Relaxed structures from a DFT study of Rh on Si's site in Si3N4 (P63/m)

They can include metastable forms and reference structures, such as a clean host or a free molecule. Learned potentials proposed many of the starting structures, and made any amorphous part.

A periodic cell (N96RhSi71, net moment 1 μB), relaxed in DD-r2SCAN (24.8% exact exchange):
168
Lattice="0 -13.1054 0 11.3496 -6.5527 0 -3.7832 6.5527 11.5686" pbc="T T T"
N 8.584 -15.267 0.726
Si 5.362 -14.614 0.721
Si 9.991 -14.27 0.723
N 5.168 -12.902 0.718
N 1.365 -11.149 0.722
N 8.943 -11.134 0.739
Si -0.216 -10.466 0.729
Si 7.357 -10.437 0.735
N 0.007 -8.76 0.73
N 4.803 -8.747 0.703
Si 1.594 -8.079 0.728
Si 9.145 -8.056 0.721
Si 6.149 -7.679 0.694
N 1.408 -6.358 0.722
N 8.942 -6.344 0.721
N 5.152 -4.499 0.688
Si 3.557 -3.865 0.71
N 1.032 -2.176 0.711
N 3.774 -2.164 0.724
Si 2.406 -1.134 0.72
N 7.551 -8.715 0.756
N 6.009 -6.634 2.03
N 10.044 -8.475 2.147
Si 5.952 -4.953 2.149
N 10.324 -17.54 2.182
Si 7.779 -15.737 2.175
N 6.199 -15.046 2.17
N 2.369 -13.3 2.167
N 9.988 -13.332 2.163
Si 5.143 -11.965 2.165
Si 2.205 -11.582 2.166
Si 9.792 -11.626 2.163
N 6.568 -10.995 2.164
N 3.786 -10.917 2.162
Si 4.035 -9.205 2.179
N 2.438 -8.517 2.171
Si 1.391 -5.416 2.17
Si 8.89 -5.403 2.16
N 0.014 -4.378 2.168
N 2.772 -4.38 2.165
N 7.559 -4.334 2.179
Si 0.247 -2.677 2.157
N 8.587 -15.247 3.619
Si 5.361 -14.612 3.617
Si 10.001 -14.26 3.62
N 5.17 -12.899 3.616
N 8.961 -11.27 3.62
N 1.372 -11.141 3.612
Si 7.385 -10.608 3.617
Si -0.211 -10.461 3.614
N 7.783 -8.954 3.61
N 0.013 -8.756 3.617
N 4.872 -8.777 3.616
Si 1.605 -8.079 3.616
Si 9.261 -8.103 3.614
Rh 6.506 -7.634 3.619
N 1.415 -6.358 3.616
N 8.776 -6.416 3.616
N 5.156 -4.511 3.618
Si 3.563 -3.87 3.616
N 1.031 -2.179 3.614
N 3.775 -2.166 3.615
Si 2.407 -1.134 3.612
N -1.026 2.119 5.045
Si 5.143 -11.964 5.067
Si 2.205 -11.582 5.058
N 6.569 -10.994 5.071
N 3.786 -10.917 5.067
Si 4.035 -9.205 5.054
N 2.438 -8.516 5.061
N -1.362 -6.78 5.078
Si 1.39 -5.416 5.064
Si 8.89 -5.403 5.071
Si -1.558 -5.073 5.076
Si 5.952 -4.951 5.087
N 0.014 -4.378 5.063
N 2.772 -4.38 5.068
N 7.559 -4.333 5.058
Si 0.245 -2.677 5.07
Si 7.78 -2.631 5.063
N -1.308 -1.924 5.081
N 6.199 -1.94 5.064
N 2.368 -0.195 5.057
N 6.005 -6.63 5.207
N 8.584 -15.265 6.513
N 5.168 -12.901 6.515
N 1.365 -11.147 6.5
N 8.942 -11.136 6.502
Si -0.216 -10.465 6.498
Si 7.356 -10.437 6.502
N 0.007 -8.759 6.503
N 4.804 -8.747 6.53
N 7.549 -8.714 6.474
Si 1.595 -8.078 6.504
Si 9.144 -8.057 6.509
Si -1.358 -7.716 6.519
Si 6.148 -7.677 6.539
N 1.409 -6.358 6.511
N 8.941 -6.344 6.51
N 5.153 -4.495 6.549
Si 3.557 -3.864 6.523
N 1.03 -2.177 6.515
N 3.773 -2.163 6.507
Si 5.361 -1.508 6.513
Si 2.403 -1.134 6.503
N 6.553 -10.937 7.95
N -0.003 -4.371 7.948
N -1.375 -1.959 7.949
N 2.366 -0.199 7.946
Si 2.193 1.516 7.949
N -1.021 2.159 7.947
Si 5.154 -11.954 7.954
N 3.777 -10.926 7.962
Si 3.989 -9.223 7.964
N 2.414 -8.517 7.958
N -1.398 -6.758 7.955
N 6.14 -6.742 7.988
Si 1.373 -5.406 7.954
Si -1.586 -5.041 7.953
Si 5.972 -5.022 7.969
N 2.761 -4.381 7.964
N 7.561 -4.362 7.96
Si 0.206 -2.664 7.951
Si 7.771 -2.655 7.955
N 6.198 -1.948 7.958
Si -2.421 1.152 7.959
Si 7.351 -10.443 9.399
N -0.005 -8.733 9.399
N 4.795 -8.723 9.41
N 7.559 -8.735 9.396
Si 1.582 -8.063 9.4
Si -1.379 -7.699 9.401
Si 6.183 -7.699 9.415
N 1.402 -6.346 9.4
N -2.421 -4.59 9.396
N 5.147 -4.58 9.42
Si 3.568 -3.885 9.41
N 1.007 -2.17 9.393
N 3.776 -2.176 9.405
Si -2.205 -1.513 9.4
Si 5.361 -1.506 9.401
Si 2.395 -1.144 9.386
N -2.387 0.204 9.401
N 5.18 0.209 9.4
N 1.361 1.974 9.386
Si -0.216 2.665 9.392
N -2.774 4.39 9.399
Si 5.145 -11.952 10.842
N 3.777 -10.916 10.848
N 6.548 -10.947 10.847
N 2.415 -8.502 10.846
N -1.413 -6.752 10.841
Si 1.372 -5.402 10.846
Si -1.589 -5.039 10.842
N -0.006 -4.375 10.835
Si 0.204 -2.671 10.838
Si 7.775 -2.662 10.843
N -1.372 -1.967 10.841
N 6.195 -1.955 10.849
N 2.355 -0.19 10.815
Si -2.411 1.146 10.848
Si 2.188 1.53 10.835
N -1.023 2.17 10.838
Si 3.988 -9.209 10.852
N 6.168 -6.757 10.86
Si 5.981 -5.039 10.856
N 2.769 -4.383 10.857
N 7.564 -4.37 10.85

A periodic cell (N96RhSi71, charge -1, net moment 2 μB), relaxed in DD-r2SCAN (24.8% exact exchange):
168
Lattice="0 -13.1054 0 11.3496 -6.5527 0 -3.7832 6.5527 11.5686" pbc="T T T"
N 4.853 -8.485 0.468
N 8.574 -15.246 0.738
Si 5.367 -14.646 0.723
Si 9.983 -14.252 0.728
N 5.24 -12.93 0.714
N 1.334 -11.181 0.723
N 8.899 -11.152 0.737
Si -0.218 -10.438 0.72
Si 7.333 -10.403 0.719
N -0.008 -8.737 0.704
N 7.6 -8.714 0.722
Si 1.601 -8.093 0.719
Si 9.177 -8.054 0.722
Si 6.253 -7.631 0.678
N 1.398 -6.363 0.712
N 8.991 -6.338 0.722
N 5.161 -4.599 0.715
Si 3.576 -3.915 0.72
N 1.018 -2.216 0.701
N 3.781 -2.203 0.723
Si 2.393 -1.185 0.712
Rh 4.183 -9.389 2.096
N 10.326 -17.472 2.169
Si 7.781 -15.762 2.178
N 6.19 -15.095 2.175
N 2.275 -13.401 2.163
N 9.953 -13.31 2.175
Si 5.156 -12.048 2.187
Si 2.11 -11.687 2.179
Si 9.751 -11.598 2.172
N 6.429 -10.835 2.163
N 2.372 -8.569 2.152
N 10.015 -8.503 2.162
N 6.226 -6.739 2.172
Si 1.372 -5.434 2.166
Si 8.945 -5.395 2.168
Si 5.994 -5.041 2.17
N -0.008 -4.39 2.165
N 2.771 -4.411 2.167
N 7.575 -4.359 2.172
Si 0.221 -2.687 2.159
N 3.703 -11.224 2.25
N 8.578 -15.252 3.62
Si 5.373 -14.656 3.632
Si 9.988 -14.254 3.62
N 5.269 -12.944 3.646
N 1.322 -11.189 3.626
N 8.894 -11.155 3.605
Si -0.221 -10.437 3.622
Si 7.325 -10.398 3.621
N 0.001 -8.737 3.63
N 7.608 -8.714 3.604
Si 1.616 -8.099 3.601
Si 9.18 -8.053 3.605
N 1.404 -6.368 3.617
N 8.997 -6.337 3.613
N 5.16 -4.597 3.621
Si 3.574 -3.915 3.615
N 1.018 -2.219 3.616
N 3.783 -2.205 3.618
Si 2.394 -1.189 3.615
Si 6.236 -7.662 3.653
N 4.903 -8.612 3.849
Si 2.21 -11.592 5.048
N 2.391 -0.213 5.042
Si 5.164 -11.956 5.067
N 3.794 -10.918 5.081
N 6.556 -10.936 5.068
Si 4.011 -9.188 5.106
N 2.402 -8.538 5.081
N -1.408 -6.756 5.065
N 6.265 -6.704 5.105
Si 1.367 -5.422 5.057
Si 8.941 -5.398 5.061
Si -1.607 -5.045 5.056
Si 6.003 -5.019 5.075
N -0.016 -4.387 5.056
N 2.766 -4.402 5.063
N 7.583 -4.347 5.06
Si 0.205 -2.684 5.052
Si 7.787 -2.65 5.067
N -1.359 -1.961 5.055
N 6.196 -1.992 5.08
N -1.027 2.183 5.07
N 8.579 -15.255 6.514
N 5.193 -12.903 6.514
N 1.368 -11.148 6.498
N 8.929 -11.143 6.509
Si -0.207 -10.443 6.507
Si 7.353 -10.435 6.51
N -0.005 -8.735 6.522
N 7.563 -8.731 6.501
Si 1.581 -8.07 6.511
Si 9.145 -8.061 6.493
Si -1.371 -7.696 6.513
Si 6.19 -7.688 6.516
N 1.395 -6.351 6.514
N 8.983 -6.343 6.504
N 5.153 -4.582 6.516
Si 3.571 -3.895 6.506
N 1.016 -2.171 6.48
N 3.78 -2.187 6.504
Si 5.364 -1.516 6.514
Si 2.409 -1.148 6.491
N 4.789 -8.692 6.575
N -0.001 -4.362 7.949
N 7.569 -4.362 7.95
Si 0.205 -2.651 7.92
N -1.38 -1.965 7.932
N 2.394 -0.196 7.925
Si -2.407 1.151 7.949
Si 2.204 1.518 7.943
Si 5.16 -11.951 7.955
N 3.786 -10.914 7.97
N 6.556 -10.938 7.955
Si 3.986 -9.201 7.987
N 2.402 -8.514 7.968
N -1.401 -6.751 7.959
N 6.175 -6.745 7.969
Si 1.37 -5.402 7.956
Si -1.585 -5.034 7.956
Si 5.984 -5.035 7.96
N 2.769 -4.39 7.953
Si 7.776 -2.656 7.952
N 6.197 -1.962 7.958
N -1.013 2.167 7.953
N 1.011 -2.133 9.329
Si 7.358 -10.442 9.401
N -0.007 -8.735 9.408
N 4.79 -8.694 9.423
N 7.554 -8.735 9.384
Si 1.575 -8.061 9.407
Si -1.376 -7.696 9.404
Si 6.19 -7.693 9.406
N 1.398 -6.341 9.408
N -2.411 -4.592 9.407
N 5.146 -4.587 9.404
Si 3.57 -3.882 9.396
N 3.785 -2.179 9.39
Si -2.212 -1.515 9.381
Si 5.367 -1.506 9.401
Si 2.417 -1.13 9.38
N -2.386 0.203 9.388
N 5.203 0.211 9.398
N 1.37 1.972 9.389
Si -0.211 2.661 9.399
N -2.768 4.386 9.397
Si 5.157 -11.948 10.842
N 6.547 -10.929 10.84
N 2.407 -8.531 10.845
N 2.768 -4.372 10.843
N 7.552 -4.383 10.839
Si 7.772 -2.681 10.832
Si 0.212 -2.603 10.79
N -1.4 -1.985 10.809
N 6.207 -1.959 10.84
N 2.512 -0.139 10.785
Si -2.416 1.135 10.843
Si 2.225 1.542 10.827
N -1.017 2.154 10.84
N 3.802 -10.891 10.855
Si 3.999 -9.193 10.861
N -1.393 -6.757 10.853
N 6.159 -6.753 10.854
Si 1.376 -5.393 10.856
Si -1.573 -5.03 10.861
Si 5.963 -5.043 10.855
N 0.012 -4.341 10.866

A periodic cell (N96RhSi71, charge +1), relaxed in r2SCAN:
168
Lattice="0 -13.173 0 11.4081 -6.5865 0 -3.8027 6.5865 11.6245" pbc="T T T"
N 8.621 -15.339 0.742
Si 5.389 -14.693 0.735
Si 10.023 -14.322 0.733
N 5.211 -12.963 0.732
N 1.376 -11.201 0.728
N 8.974 -11.202 0.734
Si -0.212 -10.496 0.725
Si 7.394 -10.491 0.721
N -0.011 -8.781 0.719
N 7.606 -8.777 0.725
N 4.819 -8.744 0.685
Si 1.575 -8.103 0.703
Si 9.199 -8.101 0.726
Si 6.231 -7.733 0.708
N 1.403 -6.381 0.72
N 9.017 -6.377 0.726
N 5.176 -4.611 0.72
Si 3.588 -3.912 0.725
N 1.02 -2.178 0.726
N 3.799 -2.194 0.733
Si 2.42 -1.155 0.724
Si 3.988 -9.235 2.112
N 2.402 -8.573 2.149
N 10.385 -17.577 2.177
Si 7.823 -15.844 2.189
N 6.23 -15.162 2.179
N 2.405 -13.38 2.182
N 9.998 -13.378 2.188
Si 5.192 -12.012 2.175
Si 2.211 -11.656 2.176
Si 9.804 -11.657 2.185
N 3.808 -10.964 2.211
N 6.578 -10.974 2.18
N 10.04 -8.556 2.176
N 6.243 -6.766 2.153
Si 1.377 -5.437 2.176
Si 8.987 -5.428 2.176
Si 6.019 -5.046 2.169
N -0.01 -4.4 2.186
N 2.78 -4.416 2.177
N 7.612 -4.383 2.183
Si 0.21 -2.686 2.171
N 4.835 -8.61 3.477
N 8.63 -15.344 3.641
Si 5.4 -14.732 3.629
Si 10.032 -14.325 3.638
N 5.267 -12.995 3.618
N 1.356 -11.221 3.626
N 8.949 -11.216 3.646
Si -0.223 -10.492 3.627
Si 7.39 -10.466 3.617
N 0.008 -8.781 3.633
N 7.632 -8.766 3.637
Si 1.602 -8.113 3.611
Si 9.227 -8.095 3.631
Si 6.292 -7.689 3.612
N 1.419 -6.391 3.63
N 9.022 -6.376 3.631
N 5.18 -4.619 3.629
Si 3.588 -3.928 3.631
N 1.022 -2.197 3.623
N 3.804 -2.208 3.635
Si 2.419 -1.182 3.617
Si 5.259 -12.128 5.088
Si 2.099 -11.728 5.084
N 3.782 -11.195 5.087
N 6.478 -10.879 5.087
Rh 4.182 -9.424 5.085
N 2.42 -8.596 5.085
N -1.403 -6.793 5.09
N 6.229 -6.778 5.085
Si 1.381 -5.445 5.085
Si 8.988 -5.427 5.084
Si -1.597 -5.072 5.088
Si 6.018 -5.054 5.086
N -0.005 -4.404 5.085
N 2.782 -4.422 5.085
N 7.611 -4.387 5.087
Si 0.22 -2.69 5.08
Si 7.827 -2.675 5.092
N -1.354 -1.966 5.081
N 6.232 -1.987 5.09
N 2.361 -0.249 5.082
N -1.019 2.183 5.085
N 8.629 -15.344 6.543
N 1.356 -11.221 6.541
N 8.949 -11.216 6.529
Si -0.224 -10.492 6.543
N 0.008 -8.781 6.539
N 7.631 -8.766 6.53
Si 9.226 -8.095 6.532
Si -1.377 -7.739 6.542
N 1.419 -6.391 6.541
N 9.022 -6.375 6.536
N 5.18 -4.619 6.542
Si 3.589 -3.928 6.54
N 1.023 -2.196 6.536
N 3.804 -2.208 6.539
Si 2.419 -1.182 6.546
N 5.268 -12.995 6.557
Si 7.39 -10.466 6.555
Si 1.602 -8.113 6.559
Si 6.291 -7.689 6.559
Si 5.402 -1.559 6.552
N 4.834 -8.611 6.694
Si 5.192 -12.013 8
N 3.808 -10.964 7.962
N 6.579 -10.975 7.993
N 2.402 -8.572 8.021
N -1.411 -6.792 7.993
N 6.242 -6.766 8.017
Si 1.377 -5.437 7.994
Si -1.605 -5.072 7.99
Si 6.019 -5.045 8.003
N -0.011 -4.4 7.984
N 2.779 -4.416 7.994
N 7.612 -4.383 7.99
Si 0.209 -2.685 7.985
Si 7.825 -2.671 7.998
N -1.37 -1.971 7.986
N 6.231 -1.989 8.003
N 2.407 -0.206 7.98
Si -2.421 1.159 7.992
Si 2.212 1.517 7.99
N -1.023 2.183 7.993
Si 3.988 -9.236 8.059
N 7.604 -8.777 9.44
Si -1.387 -7.738 9.449
N -2.434 -4.616 9.443
Si 3.589 -3.911 9.445
N 1.021 -2.176 9.427
N 3.802 -2.195 9.442
Si -2.212 -1.514 9.434
Si 5.394 -1.521 9.449
Si 2.423 -1.154 9.437
N -2.392 0.209 9.441
N 5.214 0.209 9.444
N 1.376 1.972 9.438
Si -0.213 2.676 9.446
N -2.786 4.418 9.449
Si 7.394 -10.491 9.451
N -0.011 -8.781 9.454
N 4.818 -8.743 9.485
Si 1.574 -8.103 9.466
Si 6.229 -7.732 9.462
N 1.402 -6.38 9.451
N 5.175 -4.611 9.452
Si 5.184 -12.014 10.899
N 3.802 -10.972 10.895
N 6.586 -10.995 10.898
Si 4.006 -9.254 10.926
N 2.419 -8.556 10.911
N -1.411 -6.788 10.9
N 6.2 -6.783 10.91
Si 1.379 -5.427 10.9
Si -1.595 -5.065 10.896
Si 6.013 -5.061 10.905
N -0.003 -4.386 10.901
N 2.78 -4.407 10.899
N 7.604 -4.386 10.898
Si 0.205 -2.669 10.87
Si 7.814 -2.671 10.898
N -1.382 -1.971 10.883
N 6.23 -1.967 10.9
N 2.399 -0.199 10.883
Si -2.424 1.158 10.894
Si 2.21 1.524 10.893
N -1.019 2.174 10.897

A periodic cell (N96RhSi71, net moment 1 μB), relaxed in r2SCAN:
168
Lattice="0 -13.173 0 11.4081 -6.5865 0 -3.8027 6.5865 11.6245" pbc="T T T"
N 8.628 -15.344 0.729
Si 5.389 -14.689 0.724
Si 10.043 -14.343 0.726
N 5.195 -12.969 0.721
N 1.371 -11.207 0.725
N 8.989 -11.191 0.742
Si -0.217 -10.52 0.731
Si 7.394 -10.491 0.739
N 0.007 -8.804 0.732
N 4.828 -8.794 0.706
Si 1.603 -8.12 0.731
Si 9.191 -8.097 0.725
Si 6.178 -7.718 0.7
N 1.417 -6.391 0.725
N 8.988 -6.376 0.724
N 5.179 -4.518 0.691
Si 3.576 -3.885 0.714
N 1.037 -2.188 0.714
N 3.793 -2.175 0.728
Si 2.417 -1.14 0.723
N 7.589 -8.759 0.762
N 6.027 -6.662 2.033
N 10.379 -17.628 2.192
Si 7.82 -15.817 2.185
N 6.232 -15.122 2.181
N 2.379 -13.369 2.177
N 10.039 -13.401 2.173
Si 5.169 -12.028 2.175
Si 9.843 -11.686 2.173
Si 2.215 -11.643 2.176
N 6.602 -11.054 2.175
N 3.804 -10.976 2.171
Si 4.053 -9.255 2.188
N 2.45 -8.561 2.181
N 10.097 -8.517 2.157
Si 1.399 -5.444 2.18
Si 8.937 -5.429 2.169
Si 5.984 -4.977 2.16
N 0.015 -4.401 2.179
N 2.787 -4.404 2.175
N 7.599 -4.355 2.19
Si 0.248 -2.691 2.167
N 8.632 -15.323 3.637
Si 5.389 -14.687 3.634
Si 10.053 -14.332 3.638
N 5.196 -12.966 3.634
N 9.007 -11.332 3.637
N 1.378 -11.199 3.629
Si 7.423 -10.666 3.635
Si -0.212 -10.513 3.631
N 7.832 -9.005 3.629
N 0.014 -8.8 3.634
N 4.894 -8.834 3.634
Si 1.613 -8.12 3.634
Si 9.312 -8.142 3.632
Rh 6.542 -7.677 3.635
N 1.423 -6.391 3.634
N 8.833 -6.445 3.633
N 5.183 -4.531 3.635
Si 3.582 -3.89 3.634
N 1.036 -2.191 3.631
N 3.795 -2.177 3.633
Si 2.419 -1.141 3.63
Si 5.169 -12.027 5.092
Si 2.215 -11.643 5.083
N 6.603 -11.053 5.095
N 3.804 -10.975 5.094
Si 4.053 -9.254 5.08
N 2.451 -8.56 5.086
N -1.369 -6.814 5.103
Si 1.398 -5.444 5.088
Si 8.937 -5.429 5.097
Si -1.565 -5.1 5.101
Si 5.984 -4.975 5.111
N 0.014 -4.401 5.087
N 2.787 -4.404 5.093
N 7.599 -4.355 5.082
Si 0.247 -2.692 5.094
Si 7.82 -2.643 5.087
N -1.313 -1.932 5.107
N 6.232 -1.949 5.089
N 2.378 -0.196 5.081
N -1.03 2.131 5.07
N 6.024 -6.659 5.237
N 8.628 -15.342 6.545
N 5.195 -12.968 6.546
N 1.371 -11.205 6.532
N 8.987 -11.193 6.533
Si -0.217 -10.519 6.53
Si 7.394 -10.491 6.533
N 0.008 -8.804 6.536
N 7.587 -8.759 6.503
Si 1.604 -8.119 6.536
Si 9.19 -8.098 6.54
N 1.417 -6.39 6.543
N 8.988 -6.376 6.542
N 1.036 -2.188 6.546
N 3.792 -2.174 6.538
Si 5.389 -1.516 6.544
Si 2.415 -1.14 6.535
N 4.829 -8.795 6.562
Si -1.365 -7.756 6.551
Si 6.177 -7.717 6.568
N 5.18 -4.515 6.581
Si 3.576 -3.884 6.554
Si 5.181 -12.016 7.992
N 3.796 -10.983 8.001
N 6.587 -10.995 7.988
Si 4.009 -9.271 8.003
N 2.428 -8.561 7.997
N -1.405 -6.792 7.994
N 6.17 -6.777 8.026
Si 1.38 -5.434 7.993
Si -1.594 -5.067 7.992
Si 6.003 -5.049 8.007
N -0.004 -4.394 7.987
N 2.776 -4.404 8.002
N 7.6 -4.385 7.999
Si 0.207 -2.678 7.989
Si 7.811 -2.668 7.993
N -1.381 -1.968 7.987
N 6.23 -1.957 7.997
N 2.377 -0.2 7.985
Si -2.433 1.158 7.998
Si 2.204 1.523 7.988
N -1.026 2.17 7.986
Si 7.389 -10.497 9.444
N -0.005 -8.778 9.445
N 7.598 -8.78 9.441
Si 1.59 -8.104 9.446
Si -1.386 -7.739 9.447
N 1.41 -6.379 9.446
N -2.434 -4.614 9.441
N 1.012 -2.181 9.438
Si -2.216 -1.52 9.445
Si 5.389 -1.514 9.447
Si 2.407 -1.151 9.431
N -2.398 0.204 9.446
N 5.207 0.21 9.446
N 1.368 1.984 9.432
Si -0.217 2.679 9.438
N -2.788 4.413 9.445
N 4.82 -8.768 9.455
Si 6.214 -7.738 9.46
N 5.173 -4.604 9.465
Si 3.587 -3.906 9.455
N 3.795 -2.188 9.451
Si 5.172 -12.013 10.894
N 3.796 -10.972 10.901
N 6.582 -11.004 10.899
Si 4.008 -9.257 10.905
N 2.429 -8.545 10.899
N -1.422 -6.787 10.894
N 6.2 -6.792 10.912
Si 1.379 -5.43 10.898
Si -1.597 -5.065 10.894
Si 6.011 -5.065 10.909
N -0.006 -4.398 10.887
N 2.784 -4.407 10.91
N 7.603 -4.392 10.902
Si 0.205 -2.685 10.89
Si 7.814 -2.676 10.896
N -1.378 -1.977 10.893
N 6.227 -1.965 10.901
N 2.365 -0.192 10.867
Si -2.424 1.152 10.9
Si 2.199 1.537 10.888
N -1.028 2.181 10.89

A periodic cell (N96RhSi71, charge -1, net moment 2 μB), relaxed in r2SCAN:
168
Lattice="0 -13.173 0 11.4081 -6.5865 0 -3.8027 6.5865 11.6245" pbc="T T T"
N 4.87 -8.509 0.469
N 8.617 -15.323 0.741
Si 5.394 -14.721 0.727
Si 10.034 -14.325 0.731
N 5.268 -12.996 0.718
N 1.341 -11.239 0.727
N 8.947 -11.21 0.739
Si -0.219 -10.491 0.724
Si 7.374 -10.458 0.722
N -0.009 -8.782 0.707
N 7.639 -8.76 0.727
Si 1.608 -8.134 0.722
Si 9.225 -8.095 0.726
Si 6.287 -7.669 0.684
N 1.406 -6.396 0.715
N 9.038 -6.371 0.725
N 5.187 -4.623 0.718
Si 3.595 -3.935 0.724
N 1.023 -2.227 0.704
N 3.8 -2.214 0.726
Si 2.406 -1.191 0.715
Rh 4.21 -9.442 2.094
N 10.38 -17.563 2.18
Si 7.821 -15.842 2.188
N 6.222 -15.173 2.185
N 2.286 -13.469 2.174
N 10.004 -13.378 2.185
Si 5.187 -12.11 2.199
Si 2.12 -11.746 2.191
Si 9.803 -11.658 2.183
N 6.469 -10.897 2.174
N 2.382 -8.613 2.161
N 10.067 -8.546 2.173
N 6.26 -6.772 2.183
Si 1.38 -5.462 2.176
Si 8.992 -5.423 2.179
Si 6.026 -5.067 2.181
N -0.007 -4.413 2.175
N 2.786 -4.434 2.177
N 7.615 -4.381 2.183
Si 0.222 -2.701 2.17
N 3.724 -11.288 2.271
N 8.622 -15.33 3.638
Si 5.402 -14.732 3.65
Si 10.039 -14.327 3.638
N 1.327 -11.246 3.644
N 8.941 -11.212 3.623
Si -0.223 -10.49 3.639
Si 7.365 -10.452 3.639
N 0.001 -8.781 3.648
N 7.647 -8.76 3.62
Si 1.625 -8.14 3.618
Si 9.227 -8.095 3.622
N 1.412 -6.4 3.634
N 9.044 -6.371 3.631
N 5.186 -4.62 3.638
Si 3.593 -3.936 3.632
N 1.024 -2.23 3.634
N 3.803 -2.216 3.635
Si 2.407 -1.194 3.633
N 5.3 -13.012 3.665
Si 6.266 -7.704 3.667
N 4.924 -8.657 3.863
Si 5.192 -12.018 5.093
Si 2.221 -11.652 5.073
N 3.813 -10.976 5.106
N 6.59 -10.992 5.093
Si 4.029 -9.237 5.126
N 2.414 -8.583 5.105
N -1.415 -6.791 5.09
N 6.294 -6.741 5.127
Si 1.374 -5.45 5.082
Si 8.988 -5.426 5.086
Si -1.615 -5.071 5.081
Si 6.033 -5.046 5.099
N -0.016 -4.41 5.081
N 2.78 -4.426 5.087
N 7.621 -4.371 5.085
Si 0.206 -2.698 5.077
Si 7.827 -2.664 5.092
N -1.366 -1.97 5.079
N 6.228 -2.003 5.105
N 2.403 -0.214 5.066
N -1.032 2.194 5.094
N 8.623 -15.333 6.546
N 5.222 -12.971 6.545
N 1.375 -11.206 6.53
N 8.975 -11.2 6.541
Si -0.209 -10.497 6.538
Si 7.391 -10.489 6.541
N 7.602 -8.776 6.532
Si 1.589 -8.112 6.543
Si 9.192 -8.102 6.524
Si -1.378 -7.736 6.545
Si 6.22 -7.729 6.546
N 1.403 -6.384 6.546
N 9.03 -6.377 6.535
N 5.179 -4.607 6.547
Si 3.59 -3.916 6.537
N 1.021 -2.182 6.512
N 3.8 -2.199 6.536
Si 5.392 -1.524 6.546
Si 2.421 -1.155 6.523
N -0.006 -8.78 6.553
N 4.813 -8.737 6.604
Si 5.187 -12.013 7.994
N 3.806 -10.971 8.009
N 6.59 -10.995 7.993
Si 4.006 -9.249 8.024
N 2.414 -8.558 8.007
N -1.409 -6.785 7.998
N 6.205 -6.78 8.006
Si 1.378 -5.43 7.995
Si -1.593 -5.06 7.996
Si 6.015 -5.062 7.998
N -0.001 -4.385 7.989
N 2.783 -4.413 7.991
N 7.608 -4.385 7.988
Si 0.206 -2.664 7.96
Si 7.816 -2.67 7.99
N -1.387 -1.975 7.971
N 6.23 -1.972 7.997
N 2.405 -0.197 7.964
Si -2.42 1.157 7.987
Si 2.215 1.525 7.981
N -1.018 2.178 7.992
Si 7.396 -10.496 9.447
N 7.592 -8.78 9.429
Si -1.383 -7.736 9.449
N 5.171 -4.611 9.45
Si 3.588 -3.902 9.442
N 3.804 -2.19 9.436
N 1.014 -2.143 9.377
Si -2.225 -1.523 9.426
Si 5.395 -1.513 9.446
Si 2.429 -1.136 9.427
N -2.398 0.204 9.433
N 5.231 0.211 9.444
N 1.376 1.981 9.434
Si -0.212 2.675 9.444
N -2.782 4.409 9.442
N -0.007 -8.779 9.454
N 4.814 -8.739 9.468
Si 1.583 -8.103 9.453
Si 6.221 -7.733 9.45
N 1.406 -6.374 9.454
N -2.425 -4.616 9.453
Si 0.209 -2.614 10.847
N 2.528 -0.139 10.838
Si 5.184 -12.01 10.895
N 6.581 -10.987 10.893
N 3.822 -10.947 10.907
Si 4.019 -9.24 10.914
N 2.42 -8.574 10.898
N -1.401 -6.792 10.906
N 6.19 -6.787 10.906
Si 1.383 -5.42 10.909
Si -1.582 -5.056 10.915
Si 5.995 -5.069 10.906
N 0.012 -4.363 10.921
N 2.781 -4.394 10.896
N 7.592 -4.405 10.891
Si 7.812 -2.695 10.884
N -1.41 -1.996 10.861
N 6.24 -1.969 10.892
Si -2.427 1.141 10.895
Si 2.236 1.55 10.88
N -1.022 2.164 10.893
